Relaxed surfaces of Rh5Mn2Fe2Hg3 (Cmme)

Miller indices refer to the conventional cell with roughly a = 6.0 Å, b = 6.0 Å, c = 21.2 Å. A slab's termination, or an adsorbate's site, needn't be the most stable one. Unless it was free, the lattice is the bulk crystal's, which may come from another functional.

A (001) slab (4 Fe, 6 Hg, 4 Mn and 10 Rh atoms, net moment 36.7 μB), relaxed in r2SCAN with the first 14 atoms held:
24
Lattice="4.2804 0 0 -0.0033 4.2804 0 0 0 32.7595" pbc="T T F"
Rh 1.069 1.07 11.792
Rh 3.208 3.21 11.792
Fe 3.209 1.07 13.216
Mn 1.068 3.21 13.215
Rh 1.069 1.07 14.738
Rh 3.208 3.21 14.738
Mn 3.209 1.07 16.23
Fe 1.068 3.21 16.228
Rh 1.069 1.07 17.736
Rh 3.208 3.21 17.736
Fe 3.209 1.07 19.243
Mn 1.068 3.21 19.241
Rh 1.069 1.07 20.733
Rh 3.208 3.21 20.733
Hg 2.14 0 7.065
Hg -0.002 2.14 7.065
Hg 3.209 1.07 9.897
Hg 1.068 3.21 9.91
Mn 3.209 1.07 22.248
Fe 1.068 3.21 22.249
Rh 1.069 1.07 23.677
Rh 3.208 3.21 23.677
Hg 3.209 1.07 25.548
Hg 1.068 3.21 25.563

A (110) slab (12 Fe, 18 Hg, 12 Mn and 30 Rh atoms, net moment 112.7 μB), relaxed in r2SCAN with the first 24 atoms held:
72
Lattice="4.2804 0 0 0 21.1313 0 0 0 26.1111" pbc="T T F"
Hg 4.279 10.566 11.45
Rh 3.208 0 12.521
Fe 1.068 1.507 12.521
Rh 3.208 2.997 12.521
Mn 1.068 4.52 12.521
Rh 3.208 5.944 12.521
Hg 1.068 7.844 12.521
Hg 1.068 13.277 12.521
Rh 3.208 15.187 12.521
Fe 1.068 16.611 12.521
Rh 3.208 18.134 12.521
Mn 1.068 19.626 12.521
Hg 2.137 10.566 13.591
Rh 1.066 0 14.661
Mn 3.206 1.505 14.661
Rh 1.066 2.997 14.661
Fe 3.206 4.52 14.661
Rh 1.066 5.944 14.661
Hg 3.206 7.854 14.661
Hg 3.206 13.287 14.661
Rh 1.066 15.187 14.661
Mn 3.206 16.611 14.661
Rh 1.066 18.134 14.661
Fe 3.206 19.624 14.661
Hg 1.112 7.217 7.32
Hg 1.056 13.813 7.506
Hg 3.336 9.261 7.689
Mn 1.071 19.634 8.125
Mn 1.087 4.465 8.177
Rh 3.214 0.038 8.338
Fe 1.077 1.499 8.35
Rh 3.222 2.956 8.34
Rh 3.206 15.295 8.319
Rh 3.234 5.961 8.433
Fe 1.066 16.664 8.376
Rh 3.208 18.136 8.353
Hg 1.284 11.089 8.728
Hg 3.183 13.236 10.217
Mn 3.213 1.499 10.406
Rh 1.074 2.999 10.394
Fe 3.217 4.504 10.402
Rh 1.085 5.92 10.361
Hg 3.188 7.907 10.394
Rh 1.064 15.18 10.416
Mn 3.207 16.631 10.423
Rh 1.068 18.163 10.387
Fe 3.21 19.634 10.362
Rh 1.071 21.113 10.381
Hg 0.177 10.534 16.117
Rh 3.204 0.02 16.803
Fe 1.063 1.501 16.822
Rh 3.203 2.974 16.8
Mn 1.061 4.499 16.762
Rh 3.2 5.951 16.762
Hg 1.079 13.214 16.837
Rh 3.195 15.207 16.801
Fe 1.059 16.634 16.774
Rh 3.203 18.131 16.791
Mn 1.063 19.633 16.778
Hg 1.079 7.864 16.896
Rh 1.063 15.207 18.741
Rh 1.061 3.015 18.835
Fe 3.201 4.498 18.814
Rh 1.057 5.871 18.847
Rh 1.062 18.169 18.844
Fe 3.203 19.628 18.832
Rh 1.062 21.098 18.843
Mn 3.204 16.64 19.019
Mn 3.202 1.506 19.055
Hg 3.169 10.553 19.199
Hg 3.201 7.582 19.296
Hg 3.204 13.517 19.253

A (001) slab (8 Fe, 12 Hg, 8 Mn and 20 Rh atoms, net moment 73.1 μB), relaxed in r2SCAN:
48
Lattice="6.0558 0 0 0 6.0511 0 0 0 35.4713" pbc="T T F"
Hg 4.542 1.171 7.179
Hg 1.514 1.855 7.179
Hg 1.514 3.043 9.916
Hg 4.542 3.035 9.904
Hg 1.514 6.042 9.904
Hg 4.542 6.033 9.916
Rh 0 1.513 11.793
Rh 3.028 1.513 11.793
Rh 0 4.538 11.794
Rh 3.028 4.538 11.794
Fe 1.514 0.001 13.22
Mn 4.542 0.002 13.221
Mn 1.514 3.024 13.221
Fe 4.542 3.024 13.22
Rh 0 1.513 14.74
Rh 3.028 1.513 14.74
Rh 0 4.538 14.738
Rh 3.028 4.538 14.738
Mn 1.514 0 16.232
Fe 4.542 0 16.228
Fe 1.514 3.026 16.228
Mn 4.542 3.026 16.232
Rh 0 1.513 17.736
Rh 3.028 1.513 17.736
Rh 0 4.538 17.736
Rh 3.028 4.538 17.736
Fe 1.514 0 19.243
Mn 4.542 0 19.239
Mn 1.514 3.025 19.239
Fe 4.542 3.025 19.243
Rh 0 1.513 20.733
Rh 3.028 1.513 20.733
Rh 0 4.538 20.732
Rh 3.028 4.538 20.732
Fe 1.514 3.027 22.252
Mn 4.542 3.027 22.25
Mn 1.514 6.049 22.25
Fe 4.542 6.05 22.252
Rh 0 1.513 23.677
Rh 3.028 1.513 23.677
Rh 0 4.538 23.679
Rh 3.028 4.538 23.679
Hg 1.514 0.018 25.556
Hg 4.542 0.01 25.567
Hg 1.514 3.016 25.567
Hg 4.542 3.008 25.556
Hg 4.542 4.196 28.293
Hg 1.514 4.88 28.293

A (111) slab (12 Fe, 18 Hg, 12 Mn and 30 Rh atoms, net moment 112.8 μB), relaxed in r2SCAN with the first 31 atoms held:
72
Lattice="4.2804 0 0 0.0033 21.5604 0 0 0 27.9427" pbc="T T F"
Rh 3.211 3.15 11.42
Mn 1.071 4.643 11.722
Rh 1.073 15.522 11.742
Hg 0.002 10.78 11.874
Rh 3.211 6.038 12.005
Mn 3.213 16.918 12.025
Rh 1.073 18.41 12.328
Hg 1.071 7.901 12.382
Fe 3.213 19.871 12.623
Rh 1.073 21.348 12.923
Mn 3.209 1.263 13.221
Rh 1.069 2.725 13.518
Hg 1.071 13.226 13.461
Fe 3.209 4.217 13.82
Rh 3.211 15.097 13.84
Hg 2.14 10.355 13.971
Rh 1.069 5.613 14.103
Fe 1.071 16.493 14.123
Rh 3.211 17.986 14.425
Hg 3.209 7.485 14.482
Mn 1.071 19.448 14.721
Rh 3.211 20.923 15.02
Fe 1.068 0.84 15.319
Rh 3.208 2.3 15.615
Hg 3.209 12.81 15.56
Mn 1.068 3.793 15.918
Rh 1.069 14.672 15.938
Hg 4.279 9.93 16.069
Rh 3.208 5.188 16.2
Mn 3.209 16.068 16.22
Rh 1.069 17.561 16.523
Hg 3.216 14.976 6.788
Rh 1.073 16.356 7.767
Mn 3.214 17.839 7.785
Rh 1.075 19.294 8.244
Fe 3.213 20.72 8.541
Rh 1.068 0.601 8.821
Mn 3.205 2.149 8.922
Hg 1.093 13.974 9.181
Rh 1.061 3.592 9.417
Hg 2.039 11.058 9.519
Fe 3.194 5.048 9.725
Rh 3.227 15.966 9.652
Hg 3.164 8.203 9.77
Rh 1.036 6.43 9.981
Fe 1.081 17.366 9.968
Rh 3.216 18.838 10.245
Mn 1.075 20.311 10.555
Rh 3.21 0.244 10.829
Fe 1.07 1.707 11.102
Hg 3.216 13.662 11.333
Hg 1.06 7.062 16.598
Fe 3.209 19.005 16.839
Rh 1.068 20.465 17.114
Mn 3.204 0.399 17.388
Rh 1.062 1.869 17.699
Fe 3.202 3.339 17.98
Rh 3.23 14.298 17.961
Hg 1.079 12.578 18.237
Fe 1.077 15.673 18.22
Rh 1.055 4.731 18.296
Hg 2.347 9.914 18.411
Rh 3.213 17.126 18.525
Hg 3.159 6.673 18.703
Mn 1.07 18.563 19.023
Rh 3.207 20.107 19.122
Fe 1.064 21.548 19.402
Rh 3.196 1.409 19.702
Mn 1.049 2.865 20.169
Rh 3.185 4.329 20.196
Hg 0.391 8.722 20.436
Hg 1.052 5.773 21.138

A (112) slab (12 Fe, 18 Hg, 12 Mn and 30 Rh atoms, net moment 112.2 μB), relaxed in r2SCAN with the first 43 atoms held:
72
Lattice="4.2804 0 0 0.0066 22.7995 0 0 0 30.1489" pbc="T T F"
Mn 1.078 21.806 11.534
Fe 3.213 5.395 11.813
Rh 1.076 16.889 11.851
Rh 3.211 0.402 12.099
Rh 1.073 6.715 12.347
Mn 3.216 18.208 12.385
Fe 1.071 1.799 12.665
Rh 1.076 19.62 12.957
Hg 3.213 8.485 13.064
Hg 2.144 11.4 13.091
Hg 1.074 14.315 13.117
Rh 3.211 3.18 13.224
Fe 3.216 21.001 13.517
Mn 1.071 4.591 13.796
Rh 3.214 16.085 13.834
Rh 1.076 22.398 14.083
Rh 3.211 5.911 14.331
Fe 1.074 17.405 14.369
Mn 3.209 0.993 14.648
Rh 3.214 18.816 14.941
Hg 1.071 7.672 15.044
Hg 4.282 10.596 15.074
Hg 3.213 13.52 15.104
Rh 1.069 2.376 15.208
Mn 1.074 20.199 15.501
Fe 3.209 3.787 15.78
Rh 1.073 15.281 15.818
Rh 3.214 21.594 16.066
Rh 1.069 5.107 16.315
Mn 3.213 16.601 16.353
Fe 1.068 0.192 16.632
Rh 1.073 18.013 16.924
Hg 3.209 6.877 17.032
Hg 2.14 9.793 17.058
Hg 1.071 12.708 17.084
Rh 3.208 1.572 17.192
Fe 3.213 19.393 17.484
Mn 1.068 2.984 17.763
Rh 3.211 14.478 17.802
Rh 1.073 20.79 18.05
Rh 3.208 4.304 18.298
Fe 1.071 15.798 18.336
Mn 3.213 22.186 18.615
Hg 3.213 17.344 6.844
Rh 1.072 18.512 8.062
Mn 3.214 19.934 8.374
Hg 1.078 15.97 9.109
Rh 1.076 21.264 9.087
Fe 3.218 22.602 9.649
Rh 3.217 17.737 9.867
Rh 1.072 1.166 10.208
Fe 1.078 19.041 10.437
Mn 3.213 2.654 10.602
Hg 0.949 9.016 10.797
Hg 4.159 12.094 10.808
Rh 3.217 20.425 10.981
Hg 3.217 15.111 11.091
Rh 1.074 3.989 11.346
Rh 3.212 17.203 18.808
Hg 1.086 6.008 19.067
Rh 1.067 0.762 19.169
Hg 0.204 8.871 19.25
Mn 1.071 18.535 19.547
Fe 3.208 2.143 19.715
Rh 3.212 20.023 19.94
Rh 1.068 3.43 20.299
Fe 1.073 21.383 20.5
Hg 3.215 5.195 21.06
Rh 3.215 22.716 21.063
Mn 1.07 1.234 21.784
Rh 3.213 2.652 22.099
Hg 1.072 3.829 23.312

A (112) slab (20 Fe, 30 Hg, 20 Mn and 50 Rh atoms, net moment 185.6 μB), relaxed in r2SCAN with the first 43 atoms held:
120
Lattice="4.2804 0 0 0.0066 22.7995 0 0 0 38.0833" pbc="T T F"
Mn 1.074 20.199 15.501
Fe 3.209 3.787 15.78
Rh 1.073 15.281 15.818
Rh 3.214 21.594 16.066
Rh 1.069 5.107 16.315
Mn 3.213 16.601 16.353
Fe 1.068 0.192 16.632
Rh 1.073 18.013 16.924
Hg 3.209 6.877 17.032
Hg 2.14 9.793 17.058
Hg 1.071 12.708 17.084
Rh 3.208 1.572 17.192
Fe 3.213 19.393 17.484
Mn 1.068 2.984 17.763
Rh 3.211 14.478 17.802
Rh 1.073 20.79 18.05
Rh 3.208 4.304 18.298
Fe 1.071 15.798 18.336
Mn 3.213 22.186 18.615
Rh 3.211 17.209 18.908
Hg 1.068 6.065 19.012
Hg 4.279 8.989 19.042
Hg 3.209 11.913 19.072
Rh 1.066 0.769 19.175
Mn 1.071 18.592 19.468
Fe 3.206 2.18 19.747
Rh 1.069 13.674 19.785
Rh 3.211 19.987 20.033
Rh 1.066 3.5 20.282
Mn 3.209 14.994 20.32
Fe 1.071 21.384 20.599
Rh 1.069 16.405 20.892
Hg 3.206 5.27 20.999
Hg 2.137 8.185 21.025
Hg 1.068 11.1 21.052
Rh 3.211 22.765 21.159
Fe 3.209 17.786 21.451
Mn 1.064 1.377 21.731
Rh 3.208 12.871 21.769
Rh 1.069 19.183 22.017
Rh 3.205 2.696 22.265
Fe 1.068 14.191 22.304
Mn 3.209 20.578 22.582
Hg 3.213 17.385 6.84
Rh 1.073 18.551 8.066
Mn 3.213 19.965 8.394
Hg 1.074 16 9.081
Rh 1.073 21.283 9.121
Hg 1.081 6.049 9.633
Fe 3.214 22.61 9.68
Rh 3.213 17.763 9.868
Rh 1.067 1.162 10.215
Fe 1.073 19.061 10.45
Mn 3.207 2.664 10.569
Rh 3.213 20.44 11.005
Hg 3.216 15.165 11.054
Rh 1.066 3.939 11.356
Mn 1.074 21.82 11.586
Hg 3.184 12.311 11.811
Rh 1.073 16.897 11.833
Fe 3.207 5.314 11.904
Hg 1.077 10.283 12.035
Rh 3.208 0.435 12.128
Hg 3.203 8.297 12.173
Rh 1.065 6.638 12.351
Mn 3.213 18.203 12.394
Fe 1.067 1.801 12.67
Rh 1.073 19.622 12.977
Hg 1.071 14.311 13.097
Rh 3.207 3.16 13.23
Fe 3.214 21.007 13.534
Mn 1.067 4.578 13.835
Rh 3.212 16.073 13.827
Rh 1.074 22.399 14.103
Rh 3.207 5.924 14.35
Fe 1.071 17.392 14.363
Mn 3.208 0.991 14.671
Hg 4.113 10.619 14.846
Hg 1.053 7.748 14.921
Rh 3.214 18.812 14.941
Hg 3.2 13.494 15.102
Rh 1.068 2.369 15.224
Rh 3.208 15.607 22.861
Hg 1.075 4.489 22.974
Rh 1.07 21.967 23.142
Hg 3.215 10.194 23.172
Hg 0.188 7.378 23.285
Mn 1.068 16.988 23.412
Fe 3.205 0.589 23.72
Rh 1.067 12.058 23.719
Rh 3.209 18.378 23.981
Mn 3.207 13.403 24.247
Rh 1.064 1.91 24.254
Fe 1.069 19.772 24.548
Rh 1.067 14.818 24.846
Hg 3.208 3.681 24.986
Rh 3.21 21.159 25.106
Fe 3.208 16.168 25.416
Rh 3.209 11.354 25.686
Mn 1.07 22.579 25.688
Rh 1.068 17.544 25.953
Hg 3.212 7.823 26.087
Rh 3.204 1.088 26.247
Hg 1.122 5.735 26.161
Fe 1.069 12.661 26.156
Hg 1.072 9.805 26.307
Mn 3.209 18.958 26.496
Rh 3.21 14.015 26.714
Hg 1.06 2.832 27.014
Rh 1.069 20.341 27.076
Mn 1.069 15.318 27.49
Fe 3.21 21.72 27.63
Rh 3.209 16.813 27.861
Rh 1.063 0.223 28.211
Fe 1.069 18.168 28.402
Hg 3.202 1.985 28.992
Rh 3.209 19.496 28.96
Mn 1.069 20.818 29.684
Rh 3.209 22.233 30.012
Hg 1.062 0.6 31.237

A (221) slab (20 Fe, 30 Hg, 20 Mn and 50 Rh atoms, net moment 189.3 μB), relaxed in r2SCAN with the first 40 atoms held:
120
Lattice="4.2804 0 0 0.0033 42.4787 0 0 0 24.44" pbc="T T F"
Rh 1.069 2.874 10.393
Rh 3.211 24.113 10.393
Fe 3.209 4.389 10.546
Mn 1.071 25.629 10.546
Rh 1.069 5.806 10.69
Rh 3.211 27.045 10.69
Hg 3.209 7.706 10.882
Hg 1.071 28.936 10.881
Hg 3.209 13.111 11.43
Hg 1.071 34.341 11.429
Rh 1.069 15.002 11.621
Rh 3.211 36.241 11.621
Mn 3.209 16.419 11.765
Fe 1.071 37.658 11.765
Rh 1.069 17.934 11.918
Rh 3.211 39.173 11.918
Fe 3.209 19.416 12.068
Mn 1.071 40.658 12.068
Hg 4.279 10.296 12.22
Rh 1.069 20.916 12.22
Hg 2.14 31.536 12.22
Rh 3.211 42.155 12.22
Fe 1.068 1.176 12.372
Mn 3.209 22.414 12.372
Rh 3.208 2.658 12.522
Rh 1.069 23.898 12.522
Mn 1.068 4.174 12.676
Fe 3.209 25.413 12.675
Rh 3.208 5.59 12.819
Rh 1.069 26.83 12.819
Hg 1.068 7.481 13.01
Hg 3.209 28.73 13.011
Hg 1.068 12.886 13.558
Hg 3.209 34.135 13.559
Rh 3.208 14.786 13.75
Rh 1.069 36.026 13.75
Fe 1.068 16.203 13.894
Mn 3.209 37.442 13.894
Rh 3.208 17.718 14.047
Rh 1.069 38.958 14.047
Hg 1.09 35.078 6.825
Hg 3.229 13.787 6.88
Mn 3.223 16.869 7.449
Hg 4.055 10.602 7.474
Hg 1.955 31.841 7.507
Rh 3.233 36.715 7.461
Rh 1.09 15.396 7.581
Fe 1.084 38.085 7.648
Mn 1.076 41.095 7.695
Rh 1.08 18.385 7.762
Rh 3.22 39.568 7.762
Fe 3.216 19.839 7.923
Mn 3.209 22.861 7.999
Rh 3.211 0.127 8.062
Rh 1.072 21.306 8.057
Fe 1.067 1.588 8.218
Hg 1.037 7.696 8.215
Hg 3.181 28.939 8.199
Rh 3.203 3.044 8.347
Mn 1.06 4.587 8.342
Rh 1.066 24.347 8.354
Fe 3.202 25.823 8.52
Rh 1.053 27.229 8.628
Rh 3.193 6.007 8.73
Hg 3.219 34.515 9.209
Hg 1.079 13.204 9.272
Rh 3.228 15.226 9.509
Rh 1.085 36.429 9.541
Fe 1.08 16.648 9.663
Mn 3.22 37.882 9.675
Hg 2.025 10.364 9.833
Rh 3.216 18.142 9.802
Rh 1.077 39.406 9.794
Hg 4.189 31.649 9.852
Fe 3.215 40.875 9.915
Mn 1.074 19.642 9.966
Rh 3.212 21.159 10.092
Rh 1.074 42.347 10.086
Fe 1.071 22.641 10.214
Mn 3.21 1.379 10.264
Mn 1.067 19.213 14.176
Fe 3.209 40.43 14.226
Rh 1.068 41.912 14.349
Rh 3.207 20.724 14.354
Mn 3.204 0.951 14.475
Fe 1.066 22.196 14.525
Rh 1.062 2.45 14.638
Hg 2.252 10.229 14.607
Rh 3.204 23.665 14.646
Hg 0.091 31.422 14.588
Fe 3.197 3.944 14.777
Mn 1.06 25.189 14.765
Rh 1.049 5.366 14.931
Rh 3.195 26.642 14.899
Hg 3.198 7.389 15.168
Hg 1.062 28.556 15.231
Rh 1.084 14.586 15.71
Rh 3.228 35.842 15.812
Fe 1.078 37.249 15.92
Mn 3.217 16.005 16.099
Rh 1.074 17.549 16.093
Rh 3.214 38.724 16.086
Hg 3.24 12.896 16.225
Fe 3.21 19.004 16.223
Hg 1.1 34.132 16.241
Rh 1.066 20.466 16.378
Mn 1.071 40.21 16.441
Rh 3.209 41.765 16.383
Fe 1.062 0.753 16.517
Rh 3.197 2.207 16.678
Mn 3.204 21.976 16.745
Rh 1.061 23.503 16.678
Fe 3.196 24.986 16.792
Rh 3.187 5.196 16.859
Hg 2.325 31.23 16.933
Mn 1.054 3.723 16.991
Hg 0.222 9.991 16.966
Rh 1.047 26.356 16.979
Hg 1.048 6.805 17.56
Hg 3.19 27.993 17.615
